Relaxed point defects in Sn3GeO8 (Immm)

Each is one defect in a periodic cell, named by the atoms that it adds and removes. Nearby atoms may have rearranged, and its site needn't be the most stable one. Unless it was free, the lattice is the bulk crystal's, which may come from another functional.

One interstitial As atom (AsGe8O64Sn24, charge +1), loosely relaxed in r2SCAN:
97
Lattice="6.2385 6.609 -6.627 6.2385 6.609 6.627 6.2385 -6.609 -6.627" pbc="T T T"
Sn 10.896 -0.006 -9.965
O 9.357 -1.318 -9.938
O 12.435 1.369 -9.907
O 11.014 3.332 -8.701
O 13.944 3.287 -8.708
O 7.898 0.031 -7.903
O 10.818 0.025 -7.903
O 9.354 -1.871 -6.682
Ge 9.358 0.018 -6.66
Sn 12.462 -0.012 -6.674
O 9.361 1.919 -6.653
O 6.259 -4.602 -6.631
Sn 7.761 -3.185 -6.604
O 12.537 1.965 -6.65
Sn 7.746 3.198 -6.648
Sn 10.974 3.202 -6.65
Sn 14.055 3.308 -6.641
O 12.482 4.578 -6.649
O 15.597 4.653 -6.643
O 9.358 4.451 -6.51
Ge 9.361 6.075 -5.764
O 7.894 0.004 -5.419
O 10.823 -0.004 -5.419
O 14.163 6.601 -5.403
O 17.033 6.597 -5.402
O 7.663 6.523 -5.253
O 11.059 6.516 -5.25
O 4.776 -3.289 -4.574
O 7.656 -3.286 -4.55
O 4.792 3.347 -4.57
O 7.677 3.315 -4.586
O 11.039 3.32 -4.586
O 13.926 3.342 -4.569
O 9.357 5.367 -3.699
Sn 4.715 -0.013 -3.454
O 6.267 -1.351 -3.402
O 9.357 -1.309 -3.363
Sn 7.81 0.002 -3.354
Sn 10.905 -0.002 -3.353
O 9.359 1.307 -3.372
O 6.26 1.362 -3.401
O 12.452 1.362 -3.41
Sn 9.358 3.302 -3.369
O 9.36 7.883 -3.381
Ge 6.232 -3.284 -3.318
O 3.115 -1.275 -3.305
Ge 6.234 3.305 -3.326
Ge 12.482 3.304 -3.327
Sn 14.059 6.606 -3.338
O 15.598 7.923 -3.339
O 12.517 7.977 -3.278
O 6.214 5.257 -3.226
O 12.506 5.255 -3.222
Sn 10.983 6.646 -3.227
Sn 7.735 6.651 -3.229
O 4.764 3.25 -2.06
O 13.953 3.238 -2.059
O 7.723 3.329 -2.1
O 10.992 3.33 -2.1
O 11.01 9.897 -2.082
O 13.943 9.936 -2.073
O 4.836 -0.08 -1.42
O 1.415 -0.027 -1.419
O 7.943 0.003 -1.287
O 10.777 0.003 -1.286
O 7.935 6.572 -1.256
O 10.78 6.569 -1.255
As 3.127 0.845 -0.993
Sn 6.318 -0.017 -0.05
O 6.288 4.619 -0.051
O 12.426 4.622 -0.054
Ge 9.36 -0.008 -0.026
Sn 12.402 -0.011 -0.048
O 9.357 1.937 -0.014
O 6.208 2.002 -0.013
Sn 7.8 3.267 -0.019
Sn 10.91 3.274 -0.018
Sn 4.708 3.426 0.024
O 9.354 4.621 -0.029
Ge 9.358 6.587 -0.007
Sn 12.492 6.599 -0.045
O 9.361 8.552 -0.016
O 12.417 8.577 -0.022
Sn 10.905 9.925 -0.015
O 12.483 11.193 -0.034
O 3.114 2.226 0.399
O 7.888 6.554 1.164
O 10.827 6.552 1.166
O 4.821 3.329 2.077
O 7.697 3.314 2.053
O 9.359 7.894 2.998
O 6.217 5.259 3.242
Sn 7.762 6.603 3.17
Sn 3.119 3.296 3.275
Ge 6.246 3.324 3.311
Sn 9.357 3.321 3.292
Sn 9.359 9.893 3.286

One interstitial As atom (AsGe8O64Sn24, charge +3), loosely relaxed in r2SCAN:
97
Lattice="6.2385 6.609 -6.627 6.2385 6.609 6.627 6.2385 -6.609 -6.627" pbc="T T T"
Sn 10.889 0.001 -9.955
Sn 9.359 -3.287 -9.911
O 9.358 1.318 -9.939
O 12.419 1.378 -9.909
O 13.928 3.292 -8.729
O 11.016 3.358 -8.712
O 7.896 -0.016 -7.893
O 10.819 -0.017 -7.893
Ge 9.358 -0.012 -6.651
O 9.359 1.897 -6.671
O 12.547 1.972 -6.677
Sn 7.748 3.173 -6.673
Sn 10.969 3.173 -6.674
Sn 14.053 3.331 -6.655
O 15.596 4.666 -6.655
Sn 7.739 -3.192 -6.639
O 9.358 -1.928 -6.639
Sn 6.257 -0.002 -6.645
Sn 12.46 -0.003 -6.648
O 9.359 4.447 -6.564
O 6.261 4.599 -6.635
O 12.457 4.599 -6.634
Ge 9.358 5.929 -5.591
O 7.902 -0.003 -5.409
O 10.816 -0.004 -5.409
O 14.174 6.609 -5.393
O 17.02 6.609 -5.392
O 7.723 6.622 -5.275
O 10.994 6.619 -5.275
O 7.709 -3.361 -4.597
O 4.777 -3.28 -4.577
O 4.741 3.239 -4.567
O 13.975 3.239 -4.566
O 7.687 3.319 -4.605
O 11.028 3.319 -4.604
O 9.358 5.363 -3.744
Sn 4.763 -0.056 -3.472
O 6.289 -1.373 -3.404
O 6.269 1.348 -3.413
O 9.359 1.299 -3.354
O 12.448 1.349 -3.414
Sn 9.357 3.277 -3.359
O 9.359 7.877 -3.352
Ge 6.237 -3.301 -3.343
O 3.119 -1.251 -3.277
O 9.359 -1.316 -3.348
Sn 7.823 -0.004 -3.342
Sn 10.894 -0.005 -3.342
Ge 6.241 3.308 -3.347
Ge 12.475 3.308 -3.346
O 6.222 5.272 -3.313
O 12.495 5.272 -3.312
O 15.596 5.302 -3.319
Sn 14.065 6.61 -3.328
O 12.536 7.987 -3.284
Sn 7.718 6.686 -3.215
Sn 10.999 6.685 -3.214
O 3.12 1.22 -2.842
O 4.812 3.313 -2.081
O 13.904 3.313 -2.081
O 7.723 3.357 -2.11
O 10.992 3.358 -2.111
O 11.027 9.9 -2.103
O 13.94 9.965 -2.085
O 1.421 0.081 -1.431
O 4.817 0.08 -1.431
O 7.924 0.002 -1.277
O 10.792 0.002 -1.277
O 7.921 6.542 -1.247
O 10.796 6.543 -1.246
As 3.119 0.547 -0.972
O 3.12 2.141 -0.229
O 9.358 8.57 -0.079
Sn 6.326 0 -0.008
Ge 9.359 0.001 -0.029
Sn 12.391 0.001 -0.008
O 9.358 1.947 -0.032
O 6.231 2.011 -0.019
O 12.485 2.012 -0.021
Sn 7.815 3.284 -0.024
Sn 10.901 3.284 -0.024
Sn 4.739 3.418 -0.012
O 6.307 4.635 0.004
O 12.409 4.635 0.004
O 9.358 4.653 0.01
Ge 9.358 6.612 -0.037
O 12.408 8.581 -0.049
Sn 10.902 9.941 -0.029
O 7.934 6.679 1.193
O 10.781 6.679 1.193
O 4.769 3.249 2.03
O 7.701 3.331 2.05
O 6.189 5.236 3.224
Sn 7.715 6.555 3.156
Sn 3.119 3.298 3.296
Ge 6.241 3.307 3.284
Sn 9.359 3.318 3.289

One interstitial As atom (AsGe8O64Sn24, charge +5), loosely relaxed in r2SCAN:
97
Lattice="6.2385 6.609 -6.627 6.2385 6.609 6.627 6.2385 -6.609 -6.627" pbc="T T T"
O 12.477 1.359 -9.968
Ge 12.478 3.264 -9.976
Sn 10.898 0.066 -9.882
Sn 9.36 3.267 -9.91
O 9.41 -1.349 -9.844
O 11.029 3.264 -8.715
O 13.926 3.264 -8.716
O 7.906 0.063 -7.875
O 10.823 0.058 -7.841
Sn 7.774 -3.283 -6.652
O 9.329 -1.926 -6.723
Sn 10.908 3.267 -6.664
Sn 14.046 3.268 -6.664
Sn 7.797 3.351 -6.675
O 12.477 4.555 -6.74
O 9.394 4.724 -6.712
O 15.559 4.724 -6.715
Sn 6.236 -6.572 -6.616
O 6.238 -4.587 -6.601
Ge 9.366 0.045 -6.645
Sn 12.477 0.024 -6.572
O 9.331 1.99 -6.586
O 12.478 2 -6.594
O 6.237 4.646 -6.602
O 6.238 2.047 -6.516
Ge 9.233 6.655 -6.502
Ge 15.714 6.658 -6.509
Sn 12.475 6.434 -6.301
O 10.789 -0.062 -5.362
O 7.91 -0.029 -5.439
O 10.729 6.595 -5.382
O 14.222 6.594 -5.384
O 7.849 6.602 -5.311
O 17.099 6.604 -5.314
O 4.753 -3.272 -4.575
O 7.725 -3.272 -4.575
O 11.027 3.314 -4.6
O 13.928 3.315 -4.6
O 4.742 3.416 -4.573
O 7.734 3.417 -4.573
Ge 6.238 3.62 -3.589
Sn 4.63 -0.176 -3.457
Sn 7.851 -0.178 -3.46
O 6.243 1.299 -3.48
O 6.24 -1.399 -3.369
Sn 9.413 3.258 -3.356
Ge 12.478 3.279 -3.353
Sn 15.542 3.257 -3.355
O 12.477 5.256 -3.444
O 9.392 7.893 -3.361
O 12.477 7.908 -3.41
O 15.562 7.893 -3.361
Sn 10.925 0.011 -3.288
O 3.177 1.263 -3.323
O 9.302 1.264 -3.326
O 12.478 1.345 -3.342
Sn 10.903 6.566 -3.258
Sn 14.051 6.565 -3.26
Sn 7.817 6.674 -3.251
Sn 9.357 9.875 -3.283
Ge 12.477 9.9 -3.267
O 3.071 -1.344 -3.177
O 9.41 -1.345 -3.179
O 6.238 5.35 -3.198
O 9.306 5.26 -3.216
O 11.033 3.284 -2.097
O 13.922 3.285 -2.097
O 11.035 9.848 -2.065
O 13.92 9.849 -2.064
O 5.002 3.028 -2.046
O 7.478 3.029 -2.046
As 6.244 1.654 -1.739
O 7.511 0.349 -1.394
O 4.98 0.351 -1.396
O 1.683 0.077 -1.206
O 10.79 0.08 -1.209
O 7.893 6.666 -1.212
O 10.81 6.674 -1.246
O 6.238 4.609 -0.065
O 12.477 4.645 -0.056
O 9.388 4.685 -0.095
O 3.154 1.983 -0.001
O 6.241 2.001 0.036
O 9.322 1.987 0
Sn 10.941 3.326 -0.025
Ge 9.351 6.654 -0.015
Sn 12.477 6.654 -0.044
O 9.384 8.598 0.043
Sn 10.916 9.96 -0.048
Sn 4.621 3.437 0.141
Sn 7.857 3.441 0.145
O 10.807 6.581 1.191
O 7.927 6.545 1.266
O 4.797 3.33 2.115
O 7.681 3.331 2.117
Sn 7.792 6.619 3.341
O 6.239 5.267 3.39

One interstitial As atom (AsGe8O64Sn24, charge +2, atomic moments summing to 0.8 μB), loosely relaxed in r2SCAN:
97
Lattice="6.2385 6.609 -6.627 6.2385 6.609 6.627 6.2385 -6.609 -6.627" pbc="T T T"
Sn 10.89 0.005 -9.952
O 9.359 -1.305 -9.934
O 12.421 1.385 -9.909
O 11.015 3.344 -8.706
O 13.936 3.294 -8.728
O 7.898 0 -7.892
O 10.819 0.001 -7.892
O 9.358 -1.913 -6.654
Sn 12.461 -0.011 -6.651
O 9.358 1.897 -6.659
O 12.547 1.965 -6.667
Sn 7.744 3.173 -6.662
Sn 10.973 3.172 -6.662
Sn 14.048 3.327 -6.657
O 12.458 4.591 -6.656
O 15.597 4.66 -6.654
O 6.25 -4.601 -6.632
Sn 7.747 -3.193 -6.641
Ge 9.358 -0.007 -6.65
O 9.359 4.429 -6.527
Ge 9.358 5.94 -5.584
O 7.898 -0.009 -5.41
O 10.819 -0.008 -5.41
O 14.175 6.602 -5.39
O 17.019 6.602 -5.39
O 7.679 6.558 -5.242
O 11.038 6.557 -5.242
O 4.775 -3.279 -4.577
O 7.69 -3.325 -4.588
O 4.783 3.324 -4.584
O 7.687 3.326 -4.596
O 11.029 3.326 -4.596
O 13.932 3.326 -4.584
O 9.358 5.365 -3.719
Sn 4.726 -0.004 -3.461
O 6.263 -1.353 -3.4
O 9.359 -1.311 -3.351
O 9.358 1.293 -3.363
O 6.271 1.362 -3.422
O 12.447 1.362 -3.422
Sn 9.358 3.273 -3.36
Sn 15.596 3.316 -3.355
O 9.358 7.881 -3.377
Ge 6.232 -3.282 -3.338
O 3.12 -1.256 -3.262
Sn 7.812 -0.005 -3.344
Sn 10.905 -0.005 -3.344
Ge 6.237 3.31 -3.34
Ge 12.479 3.31 -3.339
O 6.215 5.269 -3.251
O 12.502 5.269 -3.251
Sn 14.065 6.614 -3.325
O 15.597 7.933 -3.32
O 12.534 7.994 -3.282
Sn 7.714 6.682 -3.207
Sn 11.003 6.682 -3.207
O 4.778 3.26 -2.081
O 7.724 3.341 -2.106
O 10.992 3.342 -2.106
O 13.938 3.261 -2.082
O 11.019 9.902 -2.101
O 13.941 9.954 -2.079
O 1.382 0.046 -1.416
O 4.856 0.048 -1.415
O 7.934 0.001 -1.278
O 10.782 0.001 -1.278
O 7.932 6.561 -1.247
O 10.785 6.562 -1.247
As 3.12 0.579 -0.913
Sn 6.332 -0.007 -0.011
Ge 9.358 -0.003 -0.029
Sn 12.385 -0.008 -0.011
O 9.358 1.942 -0.024
O 6.228 2.009 -0.004
O 3.12 2.141 0.032
Sn 7.812 3.279 -0.021
Sn 10.905 3.279 -0.022
Sn 4.731 3.417 -0.014
O 6.299 4.625 -0.034
O 9.358 4.638 -0.015
O 12.417 4.625 -0.034
Ge 9.359 6.601 -0.015
Sn 12.495 6.598 -0.024
O 9.358 8.566 -0.037
O 12.408 8.574 -0.041
Sn 10.906 9.936 -0.03
O 12.496 11.2 -0.029
O 7.91 6.603 1.177
O 10.808 6.605 1.177
O 4.788 3.284 2.039
O 7.703 3.331 2.05
O 6.214 5.256 3.226
Sn 7.752 6.605 3.166
O 9.358 7.904 3.249
Sn 3.12 3.303 3.281
Ge 6.246 3.327 3.289
Sn 9.358 3.33 3.293

One interstitial As atom (AsGe8O64Sn24, charge +4, atomic moments summing to 0.9 μB), loosely relaxed in r2SCAN:
97
Lattice="6.2385 6.609 -6.627 6.2385 6.609 6.627 6.2385 -6.609 -6.627" pbc="T T T"
Sn 10.876 -0.103 -9.977
O 12.442 1.218 -9.862
O 9.372 1.264 -9.921
Ge 12.427 3.048 -9.816
O 11.007 3.339 -8.694
O 13.888 3.292 -8.647
O 10.821 -0.059 -7.918
O 7.898 -0.003 -7.884
As 7.796 -3.798 -7.052
Ge 9.414 0.142 -6.756
O 9.361 1.987 -6.704
O 12.451 1.983 -6.658
Ge 9.334 6.458 -6.69
Sn 7.765 3.28 -6.631
Sn 10.93 3.312 -6.624
Sn 14.012 3.279 -6.575
O 6.228 4.562 -6.573
O 9.334 4.594 -6.623
O 12.475 4.605 -6.569
O 15.563 4.64 -6.586
Sn 12.435 6.604 -6.604
Ge 15.594 6.602 -6.593
O 6.307 -1.961 -6.539
O 9.285 -1.909 -6.51
O 10.775 0.026 -5.426
O 7.848 0.175 -5.384
O 7.881 6.628 -5.441
O 10.746 6.635 -5.434
O 14.125 6.644 -5.383
O 17.071 6.629 -5.409
Sn 7.776 -1.788 -5.117
O 4.792 3.285 -4.559
O 10.974 3.267 -4.571
O 7.671 -3.614 -4.455
O 4.851 -3.38 -4.548
O 7.685 3.198 -4.548
O 13.905 3.242 -4.521
O 9.157 -1.356 -3.518
O 6.397 -1.283 -3.536
Sn 10.899 -0.072 -3.368
Sn 4.654 -0.049 -3.386
Ge 12.402 3.253 -3.387
O 6.238 5.22 -3.354
O 9.344 5.268 -3.407
Sn 7.802 6.544 -3.353
Sn 10.899 6.549 -3.383
O 9.428 1.308 -3.277
O 12.446 1.308 -3.307
Ge 6.219 3.33 -3.299
Sn 9.346 3.31 -3.295
O 12.478 5.219 -3.325
O 15.538 5.252 -3.339
Sn 14.023 6.603 -3.347
O 9.347 7.838 -3.29
O 12.436 7.918 -3.277
Ge 12.475 9.881 -3.33
Sn 15.573 9.871 -3.339
O 6.116 1.396 -3.244
Sn 7.757 0.311 -3.108
Sn 9.389 9.789 -3.117
O 7.681 3.233 -2.063
O 13.934 3.201 -2.089
O 11.045 3.338 -2.05
O 13.918 9.909 -2.083
O 4.731 3.373 -2.042
O 11.049 9.969 -2.033
O 1.64 -0.055 -1.296
O 4.573 -0.112 -1.298
O 10.768 -0.102 -1.288
O 7.887 6.544 -1.278
O 10.731 6.525 -1.323
O 7.889 -0.027 -1.181
O 3.056 1.904 -0.217
O 12.529 1.957 -0.173
Sn 12.368 6.699 -0.199
O 9.345 8.561 -0.06
Sn 12.452 13.119 -0.057
O 9.388 1.946 -0.023
O 6.177 1.992 -0.026
Sn 4.656 3.335 0.027
Sn 7.775 3.266 0.008
Sn 10.917 3.33 0.017
O 6.227 4.592 0.042
O 9.342 4.622 0.026
Sn 6.244 6.587 -0.028
Ge 9.314 6.581 -0.03
O 12.436 8.634 -0.046
Sn 10.887 9.923 0.029
O 7.891 6.626 1.214
O 10.809 6.613 1.175
O 7.669 3.223 2.059
O 4.699 3.255 2.095
O 6.214 5.223 3.242
O 9.355 5.259 3.226
Sn 7.787 6.567 3.255
O 9.345 7.874 3.312
Sn 9.392 9.866 3.25
